Relaxed point defects in K3Cs9W4Mn2O24 (P-3m1)

Each is one defect in a periodic cell, named by the atoms that it adds and removes. Nearby atoms may have rearranged, and its site needn't be the most stable one. Unless it was free, the lattice is the bulk crystal's, which may come from another functional.

One O vacancy (Cs27K9Mn6O71W12, net moment 8 μB), relaxed in r2SCAN+U:
125
Lattice="0 11.1413 0.0028 -9.672 5.5707 0.0014 0 0.0061 25.0395" pbc="T T T"
K 0 0.018 0.013
K -3.225 5.59 0.007
K -6.447 11.161 0.008
Cs -3.224 1.886 1.389
Cs -6.448 7.457 1.391
Cs 0 7.461 1.389
O 0 2.081 1.75
O -7.893 4.582 1.785
O -5.003 4.582 1.778
O -1.445 4.583 1.769
O -3.224 7.651 1.754
O -8.227 10.153 1.77
O -4.669 10.153 1.779
O -1.779 10.153 1.787
O -6.448 13.222 1.755
W -6.447 3.741 2.413
W 0 3.744 2.402
W -3.225 9.312 2.414
Cs 0 0.031 4.229
O -6.441 3.717 4.182
O 0 3.729 4.172
Cs -3.234 5.617 4.227
O -3.231 9.288 4.183
Cs -6.438 11.188 4.228
O -3.225 1.871 4.272
O -6.447 7.442 4.273
O 0 7.473 4.27
W -3.223 1.888 6.043
W -6.449 7.459 6.044
W 0 7.464 6.042
O -1.775 1.063 6.686
O -3.219 3.561 6.668
O -7.897 6.634 6.687
O -5.006 6.628 6.69
O -1.443 6.623 6.675
O -6.453 9.132 6.67
O 0 9.128 6.689
O -8.229 12.193 6.677
O -4.666 12.199 6.691
Cs 0 3.749 7.027
Cs -6.446 3.744 7.09
Cs -3.226 9.315 7.091
K 0 0.05 8.424
K -3.214 5.598 8.419
K -6.458 11.169 8.421
Cs -3.16 1.92 9.889
Cs 0 7.411 9.877
Cs -6.512 7.49 9.89
O -7.795 4.51 10.105
O -5.135 4.584 10.124
O -3.272 7.789 10.054
O -1.877 10.081 10.107
O -4.537 10.155 10.125
O -6.4 13.36 10.056
O 0 2.083 10.283
O -1.453 4.6 10.278
O -8.219 10.171 10.28
Mn 0 3.761 10.465
Mn -6.446 3.75 10.668
Mn -3.226 9.321 10.669
O -3.211 9.216 12.291
O -6.461 14.787 12.292
Cs -3.43 5.846 12.486
Cs 0 10.902 12.509
Cs -6.242 11.417 12.488
O -6.357 7.302 12.785
O 0 7.583 12.784
O -3.315 12.872 12.786
Mn -3.203 1.893 14.39
Mn 0 7.445 14.397
Mn -6.469 7.463 14.392
O -3.16 3.471 14.86
O -1.332 6.634 14.933
O -6.512 9.041 14.862
O -8.34 12.205 14.934
O -1.837 1.162 14.96
O -7.835 6.732 14.961
O 0 8.97 15.039
Cs 0 3.748 15.123
O -5.142 6.735 15.064
O -4.53 12.306 15.065
Cs -6.44 3.759 15.184
Cs -3.232 9.33 15.185
K 0 0.016 16.672
K -3.231 5.596 16.653
K -6.441 11.167 16.655
Cs -3.224 1.863 17.978
Cs -6.448 7.434 17.979
Cs 0 7.446 17.977
O -5.002 4.536 18.346
O -1.442 4.538 18.309
O -8.23 10.109 18.311
O -4.67 10.107 18.347
O 0 2.04 18.401
O -3.219 7.61 18.411
O -1.783 10.116 18.365
O -6.453 13.181 18.412
O -7.889 15.687 18.367
W -6.444 3.72 19.014
W 0 3.728 18.984
W -3.228 9.291 19.015
O -6.432 3.768 20.783
O 0 3.804 20.753
Cs -3.22 5.539 20.834
O -3.24 9.339 20.785
Cs -6.452 11.11 20.836
Cs 0 11.116 20.842
O -3.214 1.918 20.869
O -6.458 7.489 20.87
O 0 7.506 20.87
W -3.223 1.866 22.638
W -6.449 7.437 22.64
W 0 7.442 22.639
O -3.224 3.52 23.314
O -7.893 6.59 23.264
O -5.001 6.59 23.254
O -1.446 6.591 23.253
O -6.448 9.091 23.315
O 0 9.092 23.324
O -8.226 12.162 23.254
O -4.671 12.16 23.255
O -1.779 12.161 23.265
Cs -6.446 3.721 23.674
Cs 0 3.725 23.656
Cs -3.226 9.292 23.676
